Relaxed structures from a DFT study of one H2O molecule in densified amorphous SiO2

They can include metastable forms, forms that only their symmetry keeps from distorting, and reference structures, such as a clean host or a free molecule. Many lattices were held, and may come from another functional. Learned potentials proposed many of the starting structures, and made any amorphous part.

A cell of the film with one added H2O (2 H, 81 O and 40 Si atoms), relaxed in r2SCAN+rVV10:
123
Lattice="11.6422 0.1301 0.0149 0.13 11.452 -0.1312 0.0149 -0.1336 11.8548" pbc="T T T"
O 8.448 1.697 0.009
Si 2.741 4.292 -0.018
Si 9.199 5.984 0.113
O 0.248 7.2 0.161
Si 2.776 1.475 0.298
Si 11.304 3.606 0.261
O 7.633 5.662 0.344
O 4.048 0.53 0.594
O 10.437 11.389 0.572
O 3.132 5.698 0.698
Si 5.671 11.448 0.739
O 3.179 2.965 0.822
Si 3.617 7.228 0.946
Si 6.725 4.473 0.997
O 1.495 0.913 1.1
O 5.227 7.369 1.103
Si 6.327 8.553 1.275
O 9.687 6.779 1.448
Si 7.875 1.844 1.514
O 5.613 10.012 1.522
O 6.463 1.061 1.667
O 7.721 3.423 1.727
Si 11.271 7.066 1.667
O 11.227 3.295 1.856
Si 10.152 11.49 2.145
O 5.743 4.814 2.252
O 0.312 5.613 2.267
O 2.961 7.82 2.308
O 2.33 10.355 2.411
O 9.019 1.3 2.521
O 7.249 8.148 2.54
Si 1.354 0.26 2.559
O 11.484 8.2 2.782
O 9.415 10.221 2.808
O 11.6 11.533 2.839
Si 11.403 4.423 3.024
Si 2.785 9.091 3.297
O 1.875 1.33 3.656
Si 5.92 4.325 3.805
O 10.014 4.662 3.804
O 0.979 3.834 3.963
O 5.835 2.721 4.086
Si 7.633 7.972 4.106
O 4.145 9.536 4.053
O 7.377 4.763 4.327
O 8.826 6.901 4.352
Si 0.156 8.224 4.362
O 1.676 8.777 4.435
Si 9.402 10.181 4.441
O 11.047 2.113 4.586
Si 0.987 2.343 4.563
O 4.705 5.008 4.614
Si 8.843 5.31 4.704
O 8.069 9.369 4.8
O 5.422 0.238 4.897
O 6.375 7.507 4.985
O 10.723 9.403 4.97
O 9.19 0.238 5.139
O 0.107 6.852 5.244
Si 4.526 10.539 5.264
Si 5.516 1.793 5.375
Si 10.238 1.319 5.727
O 2.306 5.448 5.657
Si 3.876 5.654 5.819
O 4.034 7.274 5.875
O 3.207 11.289 5.867
O 1.592 2.234 6.038
O 4.1 2.247 6.018
Si 5.459 7.945 6.228
O 9.076 4.971 6.277
Si 1.052 6.159 6.378
O 5.255 9.551 6.365
O 11.393 0.503 6.503
Si 2.859 1.369 6.547
O 6.558 1.959 6.579
O 9.501 2.384 6.665
O 0.32 4.956 7.154
O 4.439 5.129 7.263
Si 9.1 3.78 7.387
O 1.514 7.251 7.485
O 5.977 7.251 7.62
O 0.62 9.671 7.584
Si 11.385 11.131 7.742
O 9.793 10.72 7.785
H 5.277 10.673 7.893
O 2.659 1.284 8.14
O 7.699 3.545 8.139
O 5.136 0.165 8.248
Si 6.793 2.182 8.168
Si 5.081 6.112 8.394
Si 1.216 8.489 8.476
O 10.129 4.089 8.595
H 4.306 0.353 8.711
O 7.695 0.952 8.7
Si 11.683 4.509 8.653
Si 8.679 11.096 8.911
O 0.287 0.49 9.018
O 0.941 3.088 9.006
Si 1.487 1.577 9.224
O 5.575 2.6 9.191
O 3.92 6.862 9.231
O 2.572 9.036 9.194
O 7.718 9.829 9.306
O 5.846 5.206 9.483
O 11.739 8.241 9.615
O 0.271 5.548 9.736
O 5.171 9.068 9.931
Si 3.755 8.271 9.996
O 9.591 0 10.206
Si 5.24 3.856 10.168
O 3.629 4.049 10.441
Si 11.301 6.977 10.513
Si 6.617 9.594 10.478
O 2.292 1.376 10.615
O 9.678 6.778 10.695
O 6.385 11.048 11.156
O 10.999 2.091 11.309
Si 9.886 0.911 11.458
O 3.25 8.015 11.513
O 5.927 3.668 11.629
O 1.134 3.957 11.699
O 7.118 8.588 11.686
O 10.111 4.503 11.794

A cell of the film with one added H2O (2 H, 81 O and 40 Si atoms), relaxed in r2SCAN+rVV10:
123
Lattice="11.6422 0.1301 0.0149 0.13 11.452 -0.1312 0.0149 -0.1336 11.8548" pbc="T T T"
Si 2.784 4.267 0.016
O 10.15 4.67 -0.028
O 7.285 8.733 0.073
Si 9.222 5.982 0.168
O 0.253 7.176 0.191
Si 2.843 1.436 0.26
Si 11.347 3.625 0.305
O 7.661 5.648 0.348
O 10.232 11.378 0.393
O 4.104 0.471 0.489
O 3.185 5.67 0.731
Si 5.718 11.357 0.666
O 3.236 2.923 0.823
Si 6.707 4.492 0.995
Si 3.642 7.214 0.991
O 1.559 0.883 1.062
O 5.251 7.38 1.094
Si 6.348 8.553 1.381
Si 7.827 1.87 1.487
O 9.698 6.789 1.493
O 6.451 1.035 1.592
O 5.603 9.999 1.586
Si 11.288 7.064 1.706
O 7.646 3.434 1.789
O 11.23 3.308 1.891
Si 10.079 11.462 2
O 5.72 4.886 2.232
O 0.32 5.62 2.332
O 8.998 1.295 2.444
O 3.01 7.78 2.379
O 2.297 10.3 2.394
Si 1.336 0.214 2.496
O 11.549 11.513 2.636
O 7.188 8.078 2.675
O 9.363 10.22 2.745
O 11.509 8.218 2.793
Si 11.409 4.418 3.07
Si 2.8 9.084 3.32
O 1.815 1.249 3.647
Si 5.908 4.374 3.774
O 10.024 4.654 3.86
O 5.805 2.763 4.014
O 0.984 3.788 3.987
O 4.149 9.581 4.067
Si 7.644 7.948 4.21
O 7.367 4.789 4.316
O 8.853 6.891 4.445
Si 0.158 8.267 4.376
Si 9.381 10.205 4.38
O 11.008 2.069 4.542
Si 0.95 2.283 4.548
O 1.689 8.783 4.464
O 4.704 5.054 4.607
Si 8.835 5.291 4.744
O 8.085 9.375 4.821
O 5.439 0.283 4.935
O 10.727 9.479 4.913
O 9.134 0.253 5.095
O 6.432 7.483 5.144
Si 5.458 1.867 5.312
O 11.693 7.058 5.319
Si 4.545 10.567 5.286
O 2.252 5.543 5.542
Si 10.223 1.277 5.699
Si 3.819 5.715 5.761
O 4.007 7.332 5.828
O 4.008 2.296 5.881
O 3.232 11.306 5.902
O 1.516 2.177 6.041
O 9.029 4.908 6.316
Si 5.411 7.99 6.264
O 11.379 0.432 6.439
Si 1.042 6.206 6.378
O 5.269 9.593 6.39
Si 2.841 1.393 6.526
O 6.427 2.158 6.557
O 9.527 2.331 6.687
O 0.358 4.976 7.158
O 4.266 5.173 7.237
Si 9.143 3.719 7.424
O 1.553 7.249 7.511
O 0.656 9.655 7.598
O 5.841 7.241 7.665
Si 11.422 11.121 7.718
O 9.838 10.693 7.797
O 2.766 1.365 8.122
Si 6.774 2.184 8.136
O 7.794 3.435 8.257
O 7.428 0.738 8.42
Si 4.933 6.071 8.413
Si 1.26 8.489 8.507
O 10.184 4.081 8.598
Si 0.094 4.38 8.639
H 7.088 7.521 8.814
Si 8.663 11.151 8.835
O 0.372 0.505 8.942
O 0.999 3.102 9.005
Si 1.569 1.59 9.19
O 5.574 2.509 9.206
O 2.606 9.021 9.243
O 5.79 5.1 9.364
O 3.864 6.81 9.354
O 7.909 9.856 9.412
O 0.121 8.105 9.622
O 0.286 5.542 9.755
O 7.257 7.576 9.778
O 9.517 0.49 9.952
H 8.196 7.361 9.971
Si 3.771 8.259 10.087
O 5.205 8.99 10.072
Si 5.225 3.794 10.152
O 3.627 4.013 10.447
Si 11.338 6.97 10.537
Si 6.785 9.324 10.508
O 2.32 1.387 10.598
O 9.69 6.785 10.723
O 6.484 10.854 11.152
Si 9.809 1.054 11.386
O 11.03 2.124 11.359
O 5.937 3.689 11.609
O 3.203 8.005 11.587
O 8.42 1.739 11.831
O 1.175 3.969 11.752

A cell of the film with one added H2O (2 H, 81 O and 40 Si atoms), relaxed in r2SCAN+rVV10:
123
Lattice="11.6422 0.1301 0.0149 0.13 11.452 -0.1312 0.0149 -0.1336 11.8548" pbc="T T T"
O 8.428 1.8 0.014
Si 2.767 4.291 -0.014
O 10.197 4.706 0.01
Si 9.113 5.961 -0.008
O 0.332 7.186 0.174
Si 2.8 1.47 0.283
Si 11.345 3.627 0.281
O 10.362 11.411 0.507
O 4.071 0.518 0.56
O 7.582 5.803 0.642
O 3.146 5.709 0.674
Si 5.689 11.435 0.729
O 3.217 2.958 0.814
Si 3.6 7.247 0.94
O 1.523 0.906 1.087
Si 6.692 4.539 1.088
O 5.21 7.372 1.084
O 9.681 6.792 1.35
Si 6.33 8.53 1.283
Si 7.853 1.881 1.525
O 5.624 10.001 1.51
Si 11.24 7.042 1.629
O 6.461 1.059 1.662
O 7.663 3.445 1.795
O 11.291 3.259 1.865
Si 10.125 11.492 2.093
O 5.648 4.807 2.309
O 0.302 5.606 2.266
O 2.957 7.814 2.315
O 2.331 10.354 2.424
Si 1.348 0.254 2.54
O 9.012 1.312 2.502
O 7.202 8.132 2.578
O 11.458 8.172 2.764
O 9.389 10.224 2.764
O 11.582 11.524 2.768
Si 11.405 4.416 3.013
Si 2.772 9.082 3.305
O 1.851 1.322 3.65
Si 5.896 4.321 3.842
O 9.991 4.632 3.756
O 0.953 3.837 3.998
O 5.838 2.71 4.09
Si 7.616 7.953 4.127
O 4.127 9.514 4.08
O 7.361 4.759 4.339
O 8.822 6.889 4.349
Si 0.133 8.205 4.333
O 1.652 8.759 4.427
Si 9.386 10.164 4.395
O 11.026 2.085 4.557
Si 0.963 2.332 4.557
O 4.715 4.989 4.701
Si 8.841 5.295 4.66
O 8.059 9.361 4.788
O 5.397 0.225 4.898
O 10.706 9.398 4.932
O 9.164 0.217 5.108
O 6.391 7.49 5.053
O 11.724 6.979 5.261
Si 4.518 10.514 5.289
Si 5.458 1.783 5.351
O 2.3 5.464 5.645
Si 10.245 1.259 5.687
O 4.029 2.249 5.942
Si 3.861 5.667 5.863
O 4.04 7.283 5.926
O 3.21 11.274 5.904
O 1.532 2.196 6.047
O 9.114 4.927 6.229
Si 5.464 7.965 6.277
Si 1.043 6.167 6.368
O 5.271 9.568 6.395
O 11.392 0.433 6.454
Si 2.826 1.361 6.54
O 6.429 1.945 6.619
O 9.527 2.313 6.665
O 0.319 4.954 7.145
Si 9.151 3.733 7.313
O 4.383 5.134 7.323
O 1.529 7.237 7.483
O 0.638 9.652 7.575
O 5.966 7.247 7.67
Si 11.405 11.111 7.724
O 9.808 10.703 7.791
O 2.719 1.32 8.136
O 7.755 3.506 8.095
Si 6.803 2.187 8.164
Si 5.053 6.119 8.428
Si 1.266 8.488 8.47
O 7.527 0.82 8.611
O 10.139 4.084 8.566
Si 0.076 4.389 8.637
Si 8.668 11.083 8.887
O 0.324 0.495 8.968
O 0.952 3.086 8.992
O 2.639 9.04 9.149
Si 1.527 1.577 9.205
O 5.629 2.582 9.237
O 3.937 6.84 9.331
O 7.785 9.788 9.351
O 5.878 5.181 9.471
O 0.19 8.127 9.627
H 9.025 4.565 9.73
O 0.26 5.555 9.733
H 7.547 5.178 9.934
Si 3.779 8.295 10.022
O 5.212 9.053 9.961
O 9.545 0.196 10.12
Si 5.253 3.838 10.208
O 3.65 4.041 10.434
O 8.361 4.87 10.39
Si 11.349 7.009 10.543
Si 6.661 9.567 10.504
O 2.294 1.387 10.612
O 9.739 6.904 10.706
O 6.432 11.035 11.157
O 11.002 2.132 11.306
Si 9.85 0.995 11.44
O 3.233 8.068 11.53
O 5.943 3.744 11.667
O 1.176 3.949 11.688
O 7.15 8.562 11.71

A cell of the film with one added H2O (2 H, 81 O and 40 Si atoms), relaxed in r2SCAN+rVV10:
123
Lattice="11.6422 0.1301 0.0149 0.13 11.452 -0.1312 0.0149 -0.1336 11.8548" pbc="T T T"
O 7.161 8.729 -0.061
O 8.4 1.848 0.048
Si 2.766 4.318 0.032
O 10.123 4.686 0.003
Si 9.219 6.029 0.164
O 0.275 7.171 0.234
Si 2.812 1.498 0.331
Si 11.326 3.651 0.328
O 7.651 5.696 0.371
O 10.284 11.411 0.488
O 4.077 0.542 0.626
O 3.15 5.73 0.739
Si 5.697 11.467 0.794
O 3.217 2.988 0.863
Si 6.723 4.528 1.035
Si 3.62 7.265 0.999
O 1.528 0.947 1.131
O 5.231 7.407 1.136
Si 6.344 8.566 1.359
O 9.694 6.817 1.506
Si 7.855 1.917 1.569
O 5.649 10.038 1.591
O 6.462 1.103 1.722
Si 11.283 7.078 1.736
O 7.691 3.488 1.823
O 11.238 3.326 1.918
Si 10.109 11.503 2.089
O 5.724 4.899 2.27
O 0.31 5.636 2.371
O 2.984 7.842 2.377
O 2.328 10.367 2.439
O 9.022 1.336 2.525
Si 1.346 0.267 2.568
O 7.231 8.12 2.633
O 11.57 11.541 2.744
O 11.502 8.234 2.825
O 9.384 10.249 2.796
Si 11.399 4.436 3.105
Si 2.799 9.126 3.352
O 1.832 1.305 3.71
Si 5.896 4.41 3.824
O 10.005 4.657 3.879
O 0.964 3.822 4.048
O 5.782 2.801 4.086
O 4.157 9.589 4.103
Si 7.642 7.962 4.195
O 7.358 4.811 4.354
O 8.843 6.901 4.437
Si 0.165 8.264 4.407
Si 9.39 10.205 4.43
O 1.683 8.823 4.487
O 11.014 2.086 4.621
Si 0.952 2.322 4.619
O 4.7 5.112 4.643
Si 8.83 5.308 4.774
O 8.078 9.384 4.829
O 5.423 0.31 4.944
O 10.721 9.456 4.975
O 6.404 7.519 5.107
O 9.147 0.249 5.157
O 0.104 6.907 5.302
Si 4.56 10.577 5.321
Si 5.455 1.881 5.372
O 2.306 5.545 5.663
Si 10.22 1.289 5.766
Si 3.87 5.752 5.854
O 3.244 11.309 5.947
O 4.021 2.301 5.989
O 4.047 7.369 5.953
O 1.524 2.189 6.106
O 9.022 4.887 6.331
Si 5.481 8.019 6.325
Si 1.046 6.204 6.43
O 5.323 9.629 6.417
O 11.36 0.443 6.528
Si 2.84 1.387 6.592
O 6.45 2.111 6.613
O 9.513 2.324 6.76
O 0.367 4.955 7.183
O 4.418 5.196 7.294
Si 9.14 3.736 7.465
H 9.794 8.509 7.498
O 1.533 7.256 7.562
O 5.974 7.303 7.718
O 9.777 7.554 7.667
O 0.622 9.659 7.654
Si 11.4 11.126 7.799
O 9.805 10.658 7.865
O 2.727 1.325 8.187
Si 6.774 2.193 8.194
O 7.792 3.443 8.302
H 9.137 7.451 8.387
O 7.41 0.739 8.538
Si 5.077 6.137 8.451
O 10.177 4.101 8.64
Si 1.262 8.5 8.55
Si 0.088 4.401 8.674
Si 8.624 11.108 8.903
O 0.33 0.508 9.036
O 0.98 3.106 9.052
O 5.569 2.562 9.243
O 2.64 9.058 9.217
Si 1.54 1.595 9.255
O 3.953 6.861 9.355
O 7.812 9.791 9.44
O 5.867 5.17 9.472
O 0.207 8.155 9.741
O 0.304 5.57 9.775
O 5.224 9.064 10.04
O 9.48 0.363 10.074
Si 3.789 8.3 10.069
Si 5.248 3.85 10.203
O 3.645 4.067 10.484
Si 11.35 6.992 10.571
Si 6.669 9.583 10.581
O 2.312 1.404 10.661
O 9.714 6.817 10.742
O 6.441 11.056 11.224
O 11.001 2.146 11.377
Si 9.812 1.044 11.453
O 3.241 8.066 11.579
O 5.949 3.697 11.663
O 1.159 3.988 11.765

A cell of the film with one added H2O (2 H, 81 O and 40 Si atoms), relaxed in r2SCAN+rVV10:
123
Lattice="11.6422 0.1301 0.0149 0.13 11.452 -0.1312 0.0149 -0.1336 11.8548" pbc="T T T"
Si 9.182 5.904 0.048
O 0.29 7.023 0.084
Si 11.333 3.604 0.222
Si 2.789 1.476 0.255
O 7.604 5.631 0.274
O 10.428 11.518 0.519
O 4.067 0.54 0.563
O 3.149 5.696 0.639
Si 5.683 11.445 0.698
O 3.181 2.971 0.778
Si 3.608 7.231 0.889
Si 6.679 4.477 0.951
O 5.224 7.375 1.008
O 1.514 0.909 1.063
Si 6.323 8.541 1.239
O 9.671 6.704 1.377
Si 7.866 1.885 1.494
O 5.623 10.006 1.477
O 6.49 1.041 1.628
Si 11.253 7.034 1.576
O 7.657 3.448 1.736
O 11.277 3.266 1.814
Si 10.023 0.103 2.238
O 5.698 4.847 2.2
O 0.296 5.605 2.247
O 2.985 7.814 2.267
O 2.34 10.351 2.375
Si 1.369 0.258 2.52
O 9.026 1.363 2.493
O 7.224 8.106 2.506
O 11.47 8.184 2.685
O 9.397 10.268 2.712
O 11.606 11.533 2.778
Si 11.405 4.406 2.984
Si 2.791 9.081 3.257
O 1.876 1.323 3.628
Si 5.904 4.352 3.75
O 9.998 4.618 3.744
O 0.967 3.823 3.948
O 5.816 2.744 4.029
O 4.144 9.526 4.024
Si 7.629 7.945 4.071
O 7.366 4.772 4.267
O 8.834 6.884 4.303
Si 0.142 8.195 4.266
Si 9.398 10.17 4.345
O 1.661 8.751 4.366
O 11.038 2.089 4.54
Si 0.977 2.329 4.535
O 4.713 5.045 4.577
Si 8.842 5.29 4.643
O 8.067 9.363 4.711
O 5.408 0.251 4.833
O 10.714 9.388 4.864
O 6.398 7.498 4.993
O 9.181 0.216 5.071
O 0.086 6.833 5.166
Si 4.542 10.53 5.23
Si 5.474 1.808 5.301
O 2.317 5.479 5.571
Si 10.227 1.288 5.672
Si 3.879 5.695 5.777
O 3.231 11.278 5.848
O 4.055 2.253 5.934
O 4.048 7.312 5.858
O 1.557 2.198 6.019
O 9.074 4.939 6.217
Si 5.477 7.977 6.225
Si 1.045 6.151 6.299
O 5.303 9.586 6.332
O 11.373 0.474 6.456
Si 2.846 1.356 6.511
O 6.472 1.951 6.553
O 9.459 2.339 6.601
O 0.339 4.93 7.072
O 4.426 5.147 7.219
Si 9.127 3.751 7.325
O 1.509 7.241 7.402
O 0.604 9.652 7.536
O 5.974 7.262 7.616
Si 11.389 11.119 7.706
O 9.79 10.724 7.772
O 2.712 1.268 8.103
Si 6.795 2.2 8.115
O 7.739 3.514 8.112
Si 5.076 6.109 8.364
Si 1.207 8.46 8.415
O 10.171 4.03 8.516
O 7.522 0.838 8.598
Si 0.076 4.362 8.568
O 0.986 3.076 8.939
Si 8.641 11.083 8.86
O 0.31 0.482 8.966
O 5.569 2.564 9.139
O 2.564 9.008 9.132
Si 1.528 1.564 9.17
O 3.927 6.84 9.231
O 7.736 9.79 9.294
O 5.847 5.165 9.422
O 11.736 8.201 9.542
O 0.267 5.537 9.652
O 5.163 9.05 9.931
Si 3.736 8.265 9.96
Si 5.226 3.828 10.116
O 9.509 0.11 10.152
O 3.62 4.033 10.382
Si 6.608 9.579 10.443
Si 11.264 6.957 10.457
O 2.296 1.372 10.581
O 9.65 6.611 10.58
O 6.395 11.042 11.11
O 11.035 2.116 11.221
Si 9.857 1.024 11.387
O 3.213 8.03 11.476
O 5.902 3.638 11.585
O 1.142 3.971 11.646
O 7.156 8.596 11.663
H 9.133 8.802 11.672
O 10.1 8.863 11.676
H 10.332 9.802 11.748
O 8.457 1.68 11.836
Si 2.759 4.161 11.784
O 10.075 4.414 11.782

A cell of the film with one added H2O (2 H, 81 O and 40 Si atoms), relaxed in r2SCAN+rVV10:
123
Lattice="11.6234 0.0906 0.259 0.0904 11.5433 0.0613 0.2577 0.0602 11.6599" pbc="T T T"
Si 0.66 8.578 0.165
O 5.481 3.91 0.698
O 4.148 6.871 0.795
O 8.383 1.255 1.128
O 1.09 3.185 1.065
O 9.69 5.792 1.058
Si 3.632 0.415 1.314
O 6.88 9.179 1.278
O 4.866 1.46 1.478
O 0.488 7.623 1.454
Si 4.896 3.024 1.926
O 4.099 10.52 1.969
O 2.337 1.038 2.07
O 9.647 3.337 2.237
Si 1.948 2.598 2.309
O 3.365 3.415 2.328
Si 9.299 4.928 2.376
Si 4.157 6.806 2.428
Si 9.127 1.823 2.451
O 9.113 9.818 2.528
O 7.709 5.092 2.588
O 10.297 0.699 2.732
Si 7.482 9.649 2.706
O 2.61 6.433 2.778
Si 1.38 7.498 2.806
O 1.996 8.99 2.902
O 5.248 5.826 3.085
O 4.456 8.263 3.1
Si 3.483 9.559 3.093
O 5.829 3.331 3.216
O 6.912 11.055 3.368
Si 6.437 4.812 3.533
Si 10.035 10.785 3.464
O 10.085 5.527 3.645
O 8.086 1.787 3.72
O 1.091 2.691 3.664
O 7.091 8.507 3.791
O 0.476 7.018 4.024
O 11.32 10.089 4.113
Si 7.638 0.394 4.445
O 3.357 10.469 4.405
O 9.094 11.11 4.744
Si 10.777 6.394 4.812
O 0.798 0.4 5.032
Si 0.865 2.004 5.122
O 6.968 4.944 5.051
Si 6.48 8.656 5.278
Si 0.248 10.477 5.314
O 9.819 7.576 5.361
O 5.507 9.903 5.564
O 5.734 7.299 5.744
Si 4.17 10.777 5.747
O 4.294 0.821 5.798
O 1.218 9.296 5.812
O 7.01 0.495 5.916
O 2.127 2.388 6.042
O 11.153 2.735 6.022
O 11.121 5.395 6.04
O 3.293 7.852 6.347
O 7.729 8.889 6.27
O 4.495 3.323 6.463
O 8.936 3.954 6.545
Si 7.67 4.96 6.513
Si 3.571 2.008 6.614
Si 10.542 4.047 6.729
Si 8.883 7.83 6.656
O 10.78 10.686 6.734
Si 2.332 9.009 6.916
O 8.228 6.4 7.03
Si 4.679 7.313 6.976
O 3.27 10.337 7.032
O 4.321 5.824 7.419
Si 7.142 0.182 7.51
Si 4.957 4.372 7.603
O 6.555 4.513 7.577
O 9.654 8.568 7.867
Si 9.973 10.173 8.013
O 6.889 1.671 8.123
O 8.637 11.091 8.056
O 3.381 1.555 8.181
O 5.274 8.224 8.182
O 6.071 10.751 8.18
O 0.28 1.186 8.315
O 10.949 4.097 8.312
O 1.736 8.528 8.33
H 1.234 1.198 8.482
H 11.6 2.189 8.695
O 0.921 6.007 8.661
O 4.353 3.801 8.984
Si 5.533 9.533 9.12
Si 1.647 7.28 9.353
O 10.837 10.269 9.357
Si 3.893 2.341 9.511
Si 11.404 5.093 9.521
Si 6.752 2.036 9.693
O 4.096 9.939 9.75
O 6.977 3.583 10.046
O 3.142 7.026 9.952
O 1.548 11.048 10.042
O 5.224 1.655 10.139
O 10.093 5.847 10.111
O 6.626 9.187 10.291
O 7.912 1.202 10.382
O 0.515 4.124 10.413
O 2.676 2.575 10.539
O 5.328 5.682 10.457
O 0.659 7.659 10.565
Si 11.559 10.983 10.604
Si 2.922 10.467 10.722
O 10.528 0.693 11.02
Si 6.448 4.692 11.084
Si 3.919 6.167 11.094
Si 1.836 3.764 11.272
O 8.784 7.893 11.281
Si 8.948 0.54 11.399
O 7.748 5.548 11.427
Si 9.162 6.313 11.365
Si 7.793 9.179 11.436
O 8.694 10.511 11.374
O 3.483 0.163 11.454
O 2.854 5.004 11.476
O 2.437 9.249 11.698
O 11.527 9.977 11.924

A cell of the film with one added H2O (2 H, 81 O and 40 Si atoms), relaxed in r2SCAN+rVV10:
123
Lattice="11.6234 0.0906 0.259 0.0904 11.5433 0.0613 0.2577 0.0602 11.6599" pbc="T T T"
Si 0.675 8.532 0.209
O 5.439 4.007 0.576
O 4.185 6.995 0.749
O 9.772 5.78 0.972
O 8.428 1.232 1.109
O 1.071 3.402 1.169
Si 3.585 0.521 1.266
O 6.913 9.035 1.267
O 4.823 1.573 1.406
O 0.541 7.616 1.523
Si 4.869 3.144 1.806
O 2.296 1.177 1.999
O 4.021 10.648 1.978
O 9.712 3.319 2.163
Si 1.953 2.722 2.349
O 3.384 3.526 2.341
Si 9.415 4.917 2.299
Si 9.193 1.8 2.423
Si 4.224 6.948 2.381
O 7.835 5.172 2.534
O 9.13 9.742 2.489
O 10.342 0.648 2.686
Si 7.505 9.566 2.688
O 2.708 6.522 2.798
Si 1.435 7.535 2.876
O 5.366 5.987 2.987
O 2.001 9.049 2.992
O 5.878 3.503 3.051
O 4.489 8.403 3.067
Si 3.479 9.672 3.12
O 6.909 10.964 3.259
Si 6.535 4.967 3.436
Si 9.964 10.771 3.449
O 10.239 5.498 3.55
O 8.159 1.81 3.667
O 1.189 2.743 3.764
O 7.104 8.449 3.811
H 5.969 2.301 3.898
O 0.55 7.001 4.092
O 11.209 10.025 4.147
O 5.885 1.382 4.28
Si 7.448 0.458 4.378
O 3.386 10.573 4.449
O 8.975 11.155 4.647
Si 10.831 6.34 4.789
O 0.732 0.363 4.944
O 7.008 4.974 4.976
H 5.323 1.348 5.088
Si 0.832 1.953 5.142
O 9.795 7.465 5.321
Si 6.479 8.625 5.287
O 5.482 9.856 5.603
Si 11.79 10.55 5.565
O 5.691 7.28 5.741
O 1.154 9.296 5.821
Si 4.153 10.715 5.845
O 7.1 0.294 5.993
O 11.106 2.661 6.027
O 11.135 5.316 6.005
O 4.273 0.751 6.084
O 2.008 2.194 6.215
O 7.729 8.831 6.285
O 3.227 7.812 6.353
O 4.341 3.248 6.542
O 8.92 3.93 6.53
Si 7.655 4.935 6.474
Si 8.889 7.766 6.628
Si 10.529 3.996 6.73
Si 3.445 1.929 6.839
O 10.739 10.747 6.764
Si 2.252 8.959 6.924
O 8.2 6.359 7.044
Si 4.631 7.286 6.97
O 3.213 10.263 7.083
O 4.279 5.79 7.403
O 6.49 4.438 7.458
Si 7.16 0.092 7.567
Si 4.897 4.335 7.61
O 9.715 8.507 7.803
Si 9.968 10.112 8.024
O 6.891 1.609 8.131
O 5.224 8.192 8.178
O 6.05 10.702 8.236
O 8.619 10.981 8.204
O 10.961 4.069 8.294
O 1.636 8.505 8.332
O 3.31 1.547 8.406
O 0.954 5.972 8.656
O 4.354 3.81 9.037
Si 5.5 9.477 9.146
O 10.877 10.201 9.342
Si 1.636 7.259 9.359
Si 11.433 5.048 9.496
Si 6.788 2.073 9.674
Si 3.913 2.374 9.664
O 4.067 9.906 9.775
O 6.983 3.649 9.948
O 3.163 7.091 9.9
O 10.118 5.829 10.046
O 1.499 11.037 10.049
O 5.287 1.701 10.207
O 6.592 9.094 10.304
O 7.984 1.306 10.374
O 0.558 4.129 10.421
O 5.352 5.79 10.391
O 0.693 7.59 10.621
Si 11.537 10.875 10.642
Si 2.893 10.478 10.718
O 2.787 2.679 10.775
O 10.532 0.623 10.965
Si 6.465 4.77 10.981
Si 3.951 6.27 11.061
O 8.848 7.902 11.207
Si 9.211 6.318 11.304
O 8.61 10.522 11.342
O 3.459 0.2 11.411
Si 8.948 0.531 11.374
Si 1.854 3.886 11.351
O 7.778 5.579 11.382
Si 7.792 9.132 11.417
O 2.856 5.151 11.493
O 2.417 9.278 11.729
O 11.491 9.888 11.951
